Relaxed surfaces of CdS (R3m)

Miller indices refer to the conventional cell with roughly a = 4.2 Å, c = 50.8 Å. A slab's termination, or an adsorbate's site, needn't be the most stable one. Unless it was free, the lattice is the bulk crystal's, which may come from another functional.

A (11-20) slab (25 Cd and 25 S atoms), relaxed in r2SCAN:
50
Lattice="7.204 0 0 2.4013 16.9481 0 0 0 22.6985" pbc="T T F"
S 2.5 0.855 7.049
S 4.894 4.189 7.046
S 4.655 10.974 7.032
S 7.292 7.66 7.077
S 2.276 14.439 7.069
Cd 5.153 6.559 7.605
Cd 4.416 13.345 7.604
Cd 2.712 3.231 7.657
Cd 6.808 9.995 7.67
Cd 2.767 16.774 7.653
Cd 3.566 0.056 9.194
Cd 5.99 3.438 9.197
Cd 1.2 6.896 9.2
Cd 3.586 10.219 9.196
Cd 8.37 13.668 9.192
S 5.985 0.888 9.279
S 1.182 4.325 9.286
S 3.626 7.665 9.265
S 8.384 11.096 9.273
S 5.942 14.447 9.262
Cd 7.201 0.056 11.349
S 2.414 0.893 11.349
Cd 2.399 3.458 11.349
S 4.826 4.266 11.349
Cd 4.82 6.826 11.349
S 7.229 7.688 11.349
Cd 7.181 10.251 11.349
S 4.747 11.046 11.349
Cd 4.753 13.604 11.349
S 2.34 14.447 11.349
S 5.985 0.888 13.419
S 1.182 4.325 13.412
S 3.626 7.665 13.434
S 8.384 11.096 13.425
S 5.942 14.447 13.436
Cd 3.566 0.056 13.505
Cd 5.99 3.438 13.501
Cd 1.2 6.896 13.499
Cd 3.586 10.219 13.502
Cd 8.37 13.668 13.506
Cd 2.712 3.231 15.041
Cd 6.808 9.995 15.028
Cd 2.767 16.774 15.045
Cd 5.153 6.559 15.094
Cd 4.416 13.345 15.095
S 2.5 0.855 15.65
S 7.292 7.66 15.622
S 2.276 14.439 15.629
S 4.894 4.189 15.652
S 4.655 10.974 15.666

A (11-23) slab (25 Cd and 25 S atoms), relaxed in r2SCAN with the first 18 atoms held:
50
Lattice="7.204 0 0 -1.2007 17.0752 0 0 0 24.3904" pbc="T T F"
Cd 1.201 5.973 10.493
S 3.602 6.807 10.595
Cd 3.602 9.334 10.905
S 1.201 10.173 11.008
Cd 1.201 12.702 11.318
S 6.003 13.535 11.42
Cd 6.003 16.062 11.731
S 1.201 16.901 11.834
Cd 2.401 2.354 12.144
S 4.803 3.191 12.246
Cd 4.803 5.72 12.557
S 0 6.553 12.659
Cd 0 9.081 12.969
S 4.803 9.92 13.072
Cd 4.803 12.448 13.382
S 2.401 13.281 13.485
Cd 2.401 15.809 13.795
S 4.803 16.647 13.898
S 5.841 14.048 7.123
S 2.446 0.156 7.569
Cd 0.855 13.786 7.839
S 4.879 3.582 7.927
Cd -1.031 16.394 8.016
Cd 2.728 2.507 8.405
S 0.076 6.956 8.442
Cd 5.095 5.878 8.821
S 4.685 10.305 8.796
Cd 4.991 12.712 9.211
Cd -0.402 9.191 9.33
S 2.592 13.783 9.428
Cd 2.382 16.362 9.676
S 5.952 0.142 9.822
Cd 5.969 2.708 10.041
S 1.206 3.414 10.147
Cd 6.018 2.105 14.296
S 1.19 3.033 14.256
Cd 1.262 5.608 14.726
S 3.668 6.391 14.715
Cd 0.816 11.978 15.036
S 1.222 9.557 15.138
Cd 3.731 8.983 15.298
Cd -0.767 15.392 15.355
S 5.891 13.031 15.591
Cd 2.727 1.756 15.748
S 1.352 16.39 16.019
Cd 5.176 5.061 16.214
S 4.899 2.625 16.482
Cd -0.51 8.371 16.77
S 0.138 5.999 16.913
S 4.819 9.699 17.321

A (01-12) slab (30 Cd and 30 S atoms), relaxed in r2SCAN with the first 24 atoms held:
60
Lattice="8.3185 0 0 0 17.1174 0 0 0 25.0791" pbc="T T F"
Cd 0 9.059 10.518
Cd 4.159 9.059 10.518
Cd 2.08 2.18 10.756
Cd 6.239 2.18 10.756
S 0 2.846 12.063
S 4.159 2.846 12.063
S 2.08 13.08 12.301
S 6.239 13.08 12.301
Cd 0 5.369 12.421
Cd 4.159 5.369 12.421
Cd 2.08 15.602 12.658
Cd 6.239 15.602 12.658
S 0 9.558 13.014
S 4.159 9.558 13.014
Cd 0 12.081 13.372
Cd 4.159 12.081 13.372
S 2.08 6.032 13.727
S 6.239 6.032 13.727
S 0 16.27 13.965
S 4.159 16.27 13.965
Cd 2.08 8.553 14.085
Cd 6.239 8.553 14.085
Cd 0 1.675 14.323
Cd 4.159 1.675 14.323
Cd 8.316 3.011 8.134
S 2.319 3.138 8.326
S 5.995 3.148 8.337
S 0.002 13.305 8.686
S 4.157 13.327 8.697
Cd 2.126 5.425 9.274
Cd 6.197 5.437 9.288
S 2.079 9.779 9.392
S 6.24 9.776 9.394
Cd 2.083 12.265 9.727
Cd 6.235 12.264 9.704
Cd 0.002 15.453 9.691
Cd 4.159 15.498 9.667
S 0.007 6.404 10.065
S 4.156 6.473 10.13
S 2.069 16.769 10.36
S 6.251 16.768 10.362
S 2.078 2.569 15.501
S 6.241 2.15 15.65
S 0.151 12.553 15.843
S 4.007 12.554 15.843
Cd 6.24 4.611 16.003
Cd 2.078 5.121 16.179
Cd 4.19 15.137 16.309
Cd 8.287 15.136 16.309
Cd 2.079 11.2 16.4
S 6.239 9.392 16.619
S 2.079 8.801 16.7
Cd 6.238 12.326 16.898
Cd 2.077 0.722 16.95
Cd 4.412 7.788 17.037
Cd 8.063 7.787 17.039
S 4.24 5.422 17.378
S 8.237 5.421 17.383
S 6.238 14.773 17.699
S 2.079 15.655 17.71

A (10-11) slab (15 Cd and 15 S atoms), relaxed in r2SCAN with the first 10 atoms held:
30
Lattice="4.1592 0 0 -2.0796 16.9906 0 0 0 24.6203" pbc="T T F"
Cd 2.08 0.255 10.783
S 0 14.705 10.963
Cd 0 3.723 11.741
S 0 1.182 11.921
Cd 2.08 13.953 12.22
S 2.08 11.412 12.4
Cd 2.08 7.191 12.699
S 2.08 4.65 12.879
Cd 0 10.653 13.657
S 0 8.113 13.837
S 2.08 14.199 7.282
Cd 2.08 16.488 7.821
S 2.08 0.878 8.205
Cd 0 13.47 8.574
Cd 2.08 3.253 8.717
S 0 10.98 8.665
S 0 4.484 9.105
Cd 0 6.938 9.611
Cd 2.08 10.673 9.95
S 2.08 7.995 10.221
Cd 0 0.794 14.522
S 2.08 15.079 14.524
Cd 0 14.06 15.31
Cd 2.08 3.858 15.573
S 2.08 1.327 15.657
S 0 11.702 16.05
Cd 0 7.22 16.418
S 0 4.774 16.507
Cd 2.08 10.402 16.685
S 2.08 8.2 17.517
